Relaxed surfaces of Ti9Si12SSe2 (Pmmn)

Miller indices refer to the conventional cell with roughly a = 10.5 Å, b = 3.5 Å, c = 19.3 Å. A slab's termination, or an adsorbate's site, needn't be the most stable one. Unless it was free, the lattice is the bulk crystal's, which may come from another functional.

A (312) slab (10 S, 20 Se, 120 Si and 90 Ti atoms), relaxed in r2SCAN:
240
Lattice="14.931 0 0 5.0213 19.9662 0 0 0 26.2986" pbc="T T F"
Se 5.099 14.084 7.241
Se 14.992 14.083 7.211
S 10.008 14.112 7.374
Si 11.365 8.448 7.506
Si 6.345 8.481 7.515
Si 16.28 8.47 7.506
Si 3.812 8.584 7.54
Si 8.818 8.578 7.55
Si 13.805 8.613 7.564
Si 3.876 1.085 7.79
Si 8.852 1.084 7.786
Si 13.832 1.079 7.786
Si 2.599 6.07 7.788
Si 7.583 6.059 7.794
Si 12.555 6.058 7.786
Ti 12.432 14.593 7.841
Ti 17.497 14.589 7.83
Ti 7.607 14.528 7.922
Ti 1.321 1.616 8.212
Ti 6.297 1.618 8.215
Ti 11.276 1.613 8.209
Ti 5.042 6.417 8.246
Ti 14.995 6.393 8.245
Ti 10.025 6.413 8.251
Si 1.309 4.127 8.486
Si 6.285 4.133 8.481
Si 11.26 4.124 8.491
Si 7.538 19.23 8.472
Si 12.515 19.233 8.473
Si 17.494 19.229 8.473
Ti 3.805 3.548 8.626
Ti 8.778 3.545 8.626
Ti 13.757 3.538 8.63
Ti 15.002 18.686 8.647
Ti 5.05 18.682 8.653
Ti 10.024 18.696 8.654
Si 6.305 16.381 9.137
Si 11.272 16.408 9.145
Si 16.251 16.385 9.129
Ti 7.561 10.167 9.208
Ti 17.447 10.17 9.213
Se 5.074 11.047 9.19
Se 10.074 10.989 9.177
Si 8.786 16.406 9.184
Si 13.762 16.376 9.158
Si 18.751 16.372 9.167
Ti 12.6 10.163 9.301
S 15.017 10.96 9.319
Se 12.522 12.996 9.66
Se 17.5 12.997 9.657
S 7.546 13.072 9.715
Si 3.799 8.005 9.903
Si 6.301 8.003 9.9
Si 8.789 7.994 9.912
Si 11.288 7.985 9.902
Si 13.762 7.958 9.907
Si 16.249 7.984 9.898
Ti 9.994 14.034 9.942
Ti 15.009 14.026 9.938
Ti 5.094 13.985 9.992
Si 1.33 0.34 10.342
Si 6.307 0.341 10.345
Si 11.284 0.336 10.34
Ti 3.802 0.916 10.449
Ti 8.78 0.911 10.445
Ti 13.757 0.912 10.444
Si 5.079 5.137 10.364
Si 10.053 5.129 10.368
Si 15.033 5.126 10.368
Ti 2.571 5.778 10.536
Ti 7.549 5.779 10.537
Ti 12.524 5.758 10.536
Ti 17.502 17.954 10.95
Ti 1.306 2.842 10.972
Ti 6.281 2.846 10.967
Ti 11.259 2.84 10.972
Ti 7.546 17.965 10.96
Ti 12.522 17.959 10.954
Si 5.057 18.509 11.137
Si 10.034 18.511 11.141
Si 15.011 18.504 11.132
Si 3.786 3.37 11.157
Si 8.762 3.362 11.157
Si 13.74 3.361 11.162
Ti 5.053 9.72 11.537
Ti 14.965 9.704 11.526
Ti 10.075 9.691 11.577
Si 6.291 15.703 11.588
Si 8.775 15.682 11.594
Si 11.267 15.689 11.587
Si 13.756 15.675 11.578
Si 16.252 15.684 11.581
Si 18.738 15.669 11.583
S 12.516 10.507 11.751
Se 7.548 10.576 11.752
Se 17.495 10.576 11.77
S 5.049 12.508 12.112
Se 10.026 12.456 12.092
Se 15.003 12.47 12.105
Si 3.801 7.416 12.301
Si 6.302 7.401 12.296
Si 8.783 7.404 12.304
Si 11.275 7.372 12.293
Si 13.749 7.4 12.305
Si 16.249 7.391 12.297
Ti 7.483 13.377 12.304
Ti 12.507 13.377 12.327
Ti 17.524 13.361 12.368
Si 13.777 19.71 12.749
Si 18.754 19.717 12.749
Si 2.546 4.567 12.774
Si 7.523 4.561 12.769
Si 12.5 4.559 12.777
Si 8.799 19.715 12.755
Ti 1.281 0.281 12.883
Ti 6.258 0.277 12.884
Ti 11.235 0.278 12.878
Ti 5.034 5.164 12.939
Ti 10.01 5.152 12.942
Ti 14.985 5.161 12.947
Ti 3.784 2.204 13.414
Ti 8.762 2.2 13.416
Ti 13.739 2.203 13.42
Ti 5.054 17.296 13.357
Ti 10.03 17.284 13.36
Ti 15.009 17.286 13.352
Si 1.287 2.737 13.55
Si 6.264 2.733 13.544
Si 11.241 2.73 13.549
Si 7.541 17.886 13.529
Si 12.518 17.881 13.525
Si 17.494 17.888 13.521
Ti 12.471 9.086 13.931
Ti 2.556 9.071 13.972
Ti 7.581 9.07 13.994
Si 6.281 15.044 13.995
Si 8.762 15.046 14.003
Si 11.263 15.031 13.997
Si 16.246 15.048 13.994
Si 13.746 15.056 14.002
Si 18.72 15.076 14.005
S 10.014 9.939 14.187
Se 5.038 9.991 14.207
Se 14.992 9.978 14.194
Se 7.515 11.872 14.546
Se 12.499 11.871 14.529
S 17.479 11.94 14.548
Si 8.772 6.744 14.711
Si 3.796 6.759 14.712
Si 6.289 6.765 14.705
Si 11.257 6.778 14.715
Si 13.742 6.763 14.718
Si 16.239 6.773 14.721
Ti 4.989 12.756 14.722
Ti 10.011 12.727 14.761
Ti 15.03 12.744 14.773
Si 6.302 19.085 15.142
Si 11.278 19.077 15.141
Si 16.254 19.086 15.137
Si 5.029 3.936 15.158
Si 10.007 3.938 15.162
Si 14.984 3.943 15.166
Ti 2.542 4.488 15.344
Ti 7.518 4.482 15.338
Ti 12.493 4.493 15.349
Ti 8.783 19.601 15.331
Ti 13.758 19.605 15.327
Ti 18.736 19.607 15.327
Ti 6.24 1.565 15.85
Ti 7.515 16.668 15.762
Ti 12.492 16.669 15.763
Ti 17.47 16.689 15.762
Ti 1.263 1.57 15.854
Ti 11.217 1.569 15.855
Si 5.011 17.318 15.931
Si 9.985 17.311 15.935
Si 14.961 17.321 15.93
Si 3.736 2.14 15.953
Si 8.713 2.141 15.956
Si 13.69 2.145 15.959
Ti 9.97 8.462 16.307
Ti 5.07 8.413 16.356
Ti 14.986 8.421 16.36
Si 8.762 14.444 16.399
Si 11.265 14.442 16.396
Si 3.776 14.462 16.396
Si 6.275 14.454 16.387
Si 13.746 14.464 16.4
Si 16.233 14.489 16.392
S 7.518 9.375 16.583
Se 2.541 9.451 16.638
Se 12.494 9.451 16.642
S 14.978 11.488 16.98
Ti 17.395 12.284 16.997
Si 6.278 6.041 17.114
Si 11.244 6.075 17.131
Si 16.233 6.071 17.14
Se 9.99 11.4 17.108
Se 4.99 11.458 17.122
Ti 7.503 12.28 17.09
Ti 12.548 12.277 17.086
Si 3.791 6.039 17.154
Si 8.759 6.066 17.161
Si 13.744 6.062 17.169
Ti 5.039 3.751 17.644
Ti 10.014 3.765 17.645
Ti 14.993 3.761 17.651
Ti 6.286 18.902 17.673
Ti 11.259 18.899 17.673
Ti 16.238 18.909 17.668
Si 2.548 3.215 17.825
Si 7.525 3.218 17.827
Si 12.501 3.218 17.826
Si 8.779 18.314 17.818
Si 13.755 18.32 17.812
Si 18.735 18.323 17.808
Ti 5.038 16.034 18.047
Ti 3.745 0.863 18.084
Ti 8.722 0.865 18.087
Ti 13.698 0.868 18.09
Ti 10.022 16.03 18.052
Ti 15 16.054 18.054
Ti 7.456 7.919 18.377
Si 1.19 1.397 18.512
Si 6.167 1.396 18.508
Si 11.141 1.402 18.513
Ti 2.632 7.855 18.458
Ti 12.498 7.858 18.469
Si 7.481 16.388 18.505
Si 12.464 16.378 18.51
Si 17.44 16.389 18.512
Si 16.19 13.834 18.735
Si 6.246 13.869 18.749
Si 11.252 13.864 18.758
Si 3.699 13.999 18.793
Si 8.718 13.966 18.784
Si 13.714 13.977 18.793
S 5.056 8.335 18.925
Se 9.965 8.363 19.058
Se 15.003 8.364 19.087

A (310) slab (10 S, 20 Se, 120 Si and 90 Ti atoms), relaxed in r2SCAN with the first 72 atoms held:
240
Lattice="14.931 0 0 0 19.336 0 0 0 27.1509" pbc="T T F"
Ti 3.733 1.003 12.331
Ti 8.71 1.008 12.332
Ti 13.686 1.008 12.331
Si 1.244 1.565 12.331
Si 6.222 1.565 12.332
Si 11.198 1.572 12.331
Si 3.733 5.738 12.331
Si 1.249 5.769 12.336
Si 6.217 5.769 12.327
Si 8.705 5.766 12.327
Si 11.198 5.775 12.331
Si 13.691 5.766 12.336
Si 1.24 13.57 12.327
Si 3.733 13.561 12.331
Si 6.226 13.57 12.336
Si 8.714 13.567 12.336
Si 11.198 13.598 12.331
Si 13.682 13.567 12.327
Si 3.733 17.764 12.331
Si 8.709 17.771 12.331
Si 13.687 17.771 12.332
Ti 1.245 18.328 12.332
Ti 6.221 18.328 12.331
Ti 11.198 18.333 12.331
Ti 4.924 7.785 13.533
Ti 12.39 11.551 13.533
Si 4.967 3.125 13.576
Si 9.943 3.133 13.575
Si 14.919 3.125 13.575
Ti 2.477 3.754 13.575
Ti 7.453 3.77 13.574
Ti 12.433 3.77 13.577
Ti 0.031 7.785 13.618
Ti 9.943 7.784 13.575
S 2.477 8.645 13.575
Se 7.452 8.705 13.573
Se 12.434 8.705 13.578
Se 4.968 10.631 13.578
Se 14.918 10.631 13.573
S 9.943 10.691 13.575
Ti 2.477 11.552 13.575
Ti 7.496 11.551 13.618
Ti 4.967 15.566 13.577
Ti 9.943 15.582 13.575
Ti 14.919 15.566 13.574
Si 2.477 16.203 13.575
Si 7.454 16.211 13.575
Si 12.432 16.211 13.576
Ti 1.222 1.003 14.82
Ti 6.2 1.008 14.82
Ti 11.176 1.008 14.819
Si 3.711 1.565 14.82
Si 8.688 1.572 14.82
Si 13.664 1.565 14.819
Si 1.222 5.738 14.82
Si 3.706 5.769 14.815
Si 6.195 5.766 14.815
Si 8.688 5.775 14.82
Si 11.181 5.766 14.824
Si 13.669 5.769 14.824
Si 1.222 13.561 14.82
Si 3.715 13.57 14.824
Si 6.203 13.567 14.824
Si 8.688 13.598 14.82
Si 11.172 13.567 14.815
Si 13.66 13.57 14.815
Si 1.222 17.764 14.82
Si 6.199 17.771 14.819
Si 11.176 17.771 14.82
Ti 3.71 18.328 14.819
Ti 8.688 18.333 14.82
Ti 13.665 18.328 14.82
Si 1.366 1.617 7.192
Si 6.345 1.593 7.217
Si 11.308 1.597 7.184
Si 3.842 17.739 7.184
Si 8.831 17.719 7.192
Si 13.81 17.743 7.217
Ti 3.788 0.92 7.478
Ti 8.77 0.919 7.478
Ti 13.742 0.926 7.471
Si 13.94 5.61 7.541
Si 6.474 13.726 7.541
Ti 1.304 18.417 7.478
Ti 6.276 18.41 7.471
Ti 11.254 18.416 7.478
Si 10.906 5.61 7.556
Si 3.44 13.726 7.556
Si 0.007 3.196 8.277
Si 9.943 3.188 8.278
Si 2.477 16.148 8.278
Si 7.472 16.14 8.277
Si 4.974 3.141 8.371
Se 12.444 8.571 8.417
Se 4.978 10.765 8.417
Si 12.44 16.195 8.371
Se 2.511 8.605 8.45
Se 9.977 10.731 8.45
Ti 12.444 3.767 8.6
S 7.435 8.557 8.594
S 14.901 10.779 8.594
Ti 4.979 15.569 8.6
Ti 2.491 3.641 8.67
Ti 7.465 3.633 8.669
Ti -0.001 15.703 8.669
Ti 9.956 15.695 8.67
Ti 9.902 7.813 8.798
Ti 14.926 7.806 8.806
Ti 2.436 11.523 8.798
Ti 7.461 11.53 8.806
Ti 5.037 7.961 8.992
Ti 12.502 11.375 8.992
Si 6.216 5.737 9.747
Si 3.74 5.767 9.716
Si 11.206 13.569 9.716
Si 13.681 13.599 9.747
Ti 1.293 0.995 9.821
Ti 6.265 0.966 9.821
Ti 11.255 1.019 9.802
Si 13.757 1.65 9.845
Si 8.675 5.744 9.777
Si 1.277 5.754 9.795
Si 1.209 13.592 9.777
Si 8.743 13.582 9.795
Si 6.292 17.686 9.845
Ti 3.79 18.317 9.802
Ti 8.759 18.341 9.821
Ti 13.731 18.37 9.821
Si 3.797 1.593 9.873
Si 8.776 1.614 9.865
Si 11.201 5.774 9.896
Si 13.696 5.779 9.888
Si 3.735 13.562 9.896
Si 6.23 13.557 9.888
Si 1.311 17.722 9.865
Si 11.263 17.743 9.873
Si 2.494 3.138 11.098
Si 7.468 3.142 11.097
Si 12.443 3.143 11.081
Ti 4.979 3.745 11.074
Ti 0.003 3.758 11.088
Ti 9.954 3.751 11.08
Ti 7.426 7.786 11.097
Ti 12.443 7.805 11.072
Se 0.007 8.722 11.134
Se 9.95 8.738 11.128
Se 2.484 10.598 11.128
Se 7.473 10.614 11.134
Ti 4.977 11.531 11.072
Ti 14.892 11.55 11.097
Ti 2.488 15.585 11.08
Ti 7.469 15.578 11.088
Ti 12.444 15.591 11.074
Si 0.002 16.194 11.097
Si 4.977 16.193 11.081
Si 9.959 16.198 11.098
Ti 2.519 7.791 11.159
S 4.966 8.702 11.168
S 12.431 10.634 11.168
Ti 9.984 11.545 11.159
Ti 2.437 7.804 16.001
Se 4.933 8.718 16.034
S 14.897 8.693 15.96
Se 9.913 8.75 16.01
Se 2.447 10.586 16.01
S 7.432 10.643 15.96
Se 12.398 10.618 16.034
Ti 9.903 11.532 16.001
Si 12.388 3.042 16.081
Si 2.437 3.073 16.076
Si 7.411 3.051 16.065
Ti 14.903 3.727 16.055
Ti 4.952 3.754 16.055
Ti 9.927 3.752 16.066
Ti 7.429 7.833 16.056
Ti 12.422 7.797 16.068
Ti 4.957 11.539 16.068
Ti 14.895 11.503 16.056
Ti 2.462 15.584 16.066
Ti 7.438 15.609 16.055
Ti 12.417 15.582 16.055
Si 4.922 16.294 16.081
Si 9.902 16.263 16.076
Si 14.877 16.285 16.065
Ti 8.697 1.017 17.264
Ti 13.71 1.009 17.268
Ti 3.741 1.118 17.309
Si 3.692 5.771 17.285
Si 6.208 5.777 17.27
Si 8.702 5.795 17.292
Si 1.237 13.541 17.292
Si 11.157 13.565 17.285
Si 13.674 13.559 17.27
Ti 11.207 18.218 17.309
Ti 1.232 18.319 17.264
Ti 6.245 18.327 17.268
Si 13.653 5.726 17.379
Si 1.186 5.781 17.368
Si 11.173 5.759 17.395
Si 3.708 13.577 17.395
Si 6.187 13.61 17.379
Si 8.651 13.555 17.368
Si 11.241 1.432 17.548
Si 3.776 17.904 17.548
Si 1.244 1.551 17.581
Si 6.226 1.583 17.614
Si 8.71 17.785 17.581
Si 13.692 17.753 17.614
Ti 14.804 7.958 18.146
Ti 7.338 11.378 18.146
Ti 7.497 3.798 18.419
Ti 4.917 7.772 18.399
Ti 9.901 7.905 18.351
Ti 2.435 11.431 18.351
Ti 12.382 11.564 18.399
Ti 0.031 15.538 18.419
Ti 12.381 3.707 18.458
Ti 2.449 3.808 18.472
Ti 9.914 15.528 18.472
Ti 4.915 15.629 18.458
S 12.381 8.582 18.565
Se 7.373 8.737 18.642
Se 14.839 10.599 18.642
S 4.915 10.754 18.565
Si 9.869 2.899 18.661
Si 14.841 3.107 18.706
Si 4.923 3.297 18.705
Se 2.361 8.605 18.696
Se 9.826 10.731 18.696
Si 12.388 16.039 18.705
Si 7.376 16.229 18.706
Si 2.404 16.437 18.661
Si 6.208 5.586 19.684
Si 3.724 5.746 19.701
Si 8.607 6.081 19.737
Si 1.142 13.255 19.737
Si 11.189 13.59 19.701
Si 13.673 13.75 19.684
Si 10.601 4.879 19.84
Si 3.135 14.457 19.84

A (310) slab (10 S, 20 Se, 120 Si and 90 Ti atoms), relaxed in r2SCAN with the first 72 atoms held:
240
Lattice="14.931 0 0 0 19.336 0 0 0 27.1471" pbc="T T F"
Ti 3.733 1.003 12.327
Ti 8.71 1.008 12.328
Ti 13.686 1.008 12.327
Si 1.244 1.565 12.327
Si 6.222 1.565 12.328
Si 11.198 1.572 12.327
Si 3.733 5.738 12.327
Si 1.249 5.769 12.332
Si 6.217 5.769 12.323
Si 8.705 5.766 12.323
Si 11.198 5.775 12.327
Si 13.691 5.766 12.332
Si 1.24 13.57 12.323
Si 3.733 13.561 12.327
Si 6.226 13.57 12.332
Si 8.714 13.567 12.332
Si 11.198 13.598 12.327
Si 13.682 13.567 12.323
Si 3.733 17.764 12.327
Si 8.709 17.771 12.327
Si 13.687 17.771 12.328
Ti 1.245 18.328 12.328
Ti 6.221 18.328 12.327
Ti 11.198 18.333 12.327
Ti 4.924 7.785 13.529
Ti 12.39 11.551 13.529
Si 4.967 3.125 13.572
Si 9.943 3.133 13.572
Si 14.919 3.125 13.571
Ti 2.477 3.754 13.572
Ti 7.453 3.77 13.571
Ti 12.433 3.77 13.573
Ti 0.031 7.785 13.614
Ti 9.943 7.784 13.572
S 2.477 8.645 13.572
Se 7.452 8.705 13.57
Se 12.434 8.705 13.574
Se 4.968 10.631 13.574
Se 14.918 10.631 13.57
S 9.943 10.691 13.572
Ti 2.477 11.552 13.572
Ti 7.496 11.551 13.614
Ti 4.967 15.566 13.573
Ti 9.943 15.582 13.572
Ti 14.919 15.566 13.571
Si 2.477 16.203 13.572
Si 7.454 16.211 13.571
Si 12.432 16.211 13.572
Ti 1.222 1.003 14.816
Ti 6.2 1.008 14.816
Ti 11.176 1.008 14.815
Si 3.711 1.565 14.816
Si 8.688 1.572 14.816
Si 13.664 1.565 14.816
Si 1.222 5.738 14.816
Si 3.706 5.769 14.811
Si 6.195 5.766 14.811
Si 8.688 5.775 14.816
Si 11.181 5.766 14.82
Si 13.669 5.769 14.82
Si 1.222 13.561 14.816
Si 3.715 13.57 14.82
Si 6.203 13.567 14.82
Si 8.688 13.598 14.816
Si 11.172 13.567 14.811
Si 13.66 13.57 14.811
Si 1.222 17.764 14.816
Si 6.199 17.771 14.816
Si 11.176 17.771 14.816
Ti 3.71 18.328 14.815
Ti 8.688 18.333 14.816
Ti 13.665 18.328 14.816
Si 1.378 1.606 7.212
Si 6.353 1.606 7.212
Si 11.332 1.608 7.211
Si 3.866 17.728 7.211
Si 8.843 17.73 7.212
Si 13.818 17.73 7.212
Ti 3.8 0.918 7.485
Ti 8.777 0.92 7.485
Ti 13.754 0.92 7.488
Ti 1.311 18.416 7.485
Ti 6.289 18.416 7.488
Ti 11.265 18.418 7.485
Si 0.008 3.152 8.368
Si 4.982 3.157 8.364
Si 9.961 3.154 8.367
Se 2.492 8.615 8.442
Se 12.438 8.614 8.422
Se 4.972 10.722 8.422
Se 9.958 10.721 8.442
Si 2.496 16.182 8.367
Si 7.474 16.184 8.368
Si 12.448 16.179 8.364
S 7.453 8.619 8.614
S 14.919 10.717 8.614
Ti 2.497 3.645 8.673
Ti 7.473 3.638 8.668
Ti 12.451 3.646 8.669
Ti 0.008 15.698 8.668
Ti 4.985 15.69 8.669
Ti 9.963 15.691 8.673
Ti 9.879 7.947 8.92
Ti 0 7.952 8.923
Ti 2.413 11.389 8.92
Ti 7.466 11.384 8.923
Ti 5.033 7.987 9.008
Ti 12.498 11.349 9.008
Si 6.222 5.747 9.741
Si 3.741 5.777 9.723
Si 8.704 5.761 9.72
Si 11.194 5.771 9.744
Si 13.689 5.777 9.721
Si 1.239 13.575 9.72
Si 3.728 13.565 9.744
Si 6.223 13.559 9.721
Si 11.206 13.559 9.723
Si 13.687 13.589 9.741
Ti 1.297 0.994 9.816
Ti 6.273 0.994 9.817
Ti 11.25 0.996 9.817
Si 1.254 5.773 9.755
Si 8.72 13.563 9.755
Ti 3.785 18.34 9.817
Ti 8.762 18.342 9.816
Ti 13.738 18.342 9.817
Si 3.801 1.61 9.871
Si 8.778 1.611 9.874
Si 13.755 1.613 9.874
Si 1.312 17.725 9.874
Si 6.289 17.723 9.874
Si 11.266 17.726 9.871
Si 2.494 3.145 11.1
Si 7.47 3.146 11.101
Si 12.447 3.154 11.101
Ti 4.978 3.745 11.074
Ti 0.003 3.756 11.076
Ti 9.956 3.756 11.076
Ti 7.426 7.781 11.107
Ti 12.441 7.788 11.111
Ti 4.976 11.548 11.111
Ti 14.891 11.555 11.107
Ti 2.49 15.58 11.076
Ti 7.469 15.58 11.076
Ti 12.444 15.591 11.074
Si 0.005 16.19 11.101
Si 4.982 16.182 11.101
Si 9.96 16.191 11.1
Ti 2.524 7.785 11.169
S 4.962 8.694 11.183
Se 14.929 8.741 11.19
Se 9.961 8.76 11.179
Se 2.496 10.576 11.179
Se 7.463 10.595 11.19
S 12.427 10.642 11.183
Ti 9.99 11.551 11.169
Ti 2.417 7.81 16.031
Se 4.946 8.741 15.959
Se 9.927 8.744 16.035
S 14.922 8.678 15.984
Se 2.461 10.592 16.035
Se 12.411 10.595 15.959
S 7.457 10.658 15.984
Ti 9.883 11.526 16.031
Si 2.434 3.034 16.086
Si 7.403 3.07 16.086
Si 12.382 3.067 16.063
Ti 4.935 3.749 16.146
Ti 14.894 3.743 16.069
Ti 9.916 3.755 16.075
Ti 7.456 7.845 16.059
Ti 12.452 7.822 16.058
Ti 4.987 11.514 16.058
Ti 14.922 11.491 16.059
Ti 2.451 15.581 16.075
Ti 7.428 15.593 16.069
Ti 12.401 15.587 16.146
Si 4.916 16.269 16.063
Si 9.9 16.302 16.086
Si 14.869 16.266 16.086
Ti 3.711 0.944 17.24
Ti 11.176 18.392 17.24
Ti 8.723 1.084 17.283
Ti 13.663 1.088 17.28
Si 3.653 5.819 17.277
Si 8.677 5.78 17.304
Si 11.173 5.783 17.286
Si 13.647 5.757 17.281
Si 6.19 5.857 17.323
Si 11.119 13.517 17.277
Si 13.655 13.479 17.323
Si 1.212 13.556 17.304
Si 3.707 13.553 17.286
Si 6.182 13.579 17.281
Ti 6.198 18.248 17.28
Ti 1.258 18.252 17.283
Si 1.192 5.753 17.398
Si 8.658 13.583 17.398
Si 6.252 1.459 17.46
Si 13.718 17.877 17.46
Si 1.259 1.472 17.557
Si 11.181 1.609 17.587
Si 3.716 17.727 17.587
Si 8.724 17.864 17.557
Ti 14.81 7.911 18.253
Ti 4.995 7.97 18.31
Ti 7.345 11.425 18.253
Ti 12.461 11.366 18.31
Ti 9.997 7.827 18.415
Ti 2.532 11.509 18.415
Ti 2.48 3.722 18.468
Ti 7.3 3.82 18.487
Ti 12.38 3.817 18.469
S 12.42 8.729 18.465
S 4.955 10.607 18.465
Ti 4.915 15.519 18.469
Ti 14.765 15.515 18.487
Ti 9.946 15.614 18.468
Se 7.478 8.772 18.62
Se 0.012 10.564 18.62
Si 14.83 2.974 18.686
Si 9.831 3.213 18.727
Si 2.365 16.123 18.727
Si 7.364 16.362 18.686
Se 2.466 8.585 18.754
Se 9.931 10.751 18.754
Si 4.829 2.531 18.901
Si 12.295 16.805 18.901
Si 4.702 4.778 19.267
Si 12.167 14.558 19.267
Si 8.708 5.644 19.737
Si 11.212 5.763 19.723
Si 13.641 6.075 19.701
Si 6.176 13.261 19.701
Si 3.746 13.573 19.723
Si 1.242 13.692 19.737
Si 0.755 4.948 19.834
Si 6.375 6.244 19.809
Si 13.84 13.092 19.809
Si 8.22 14.388 19.834
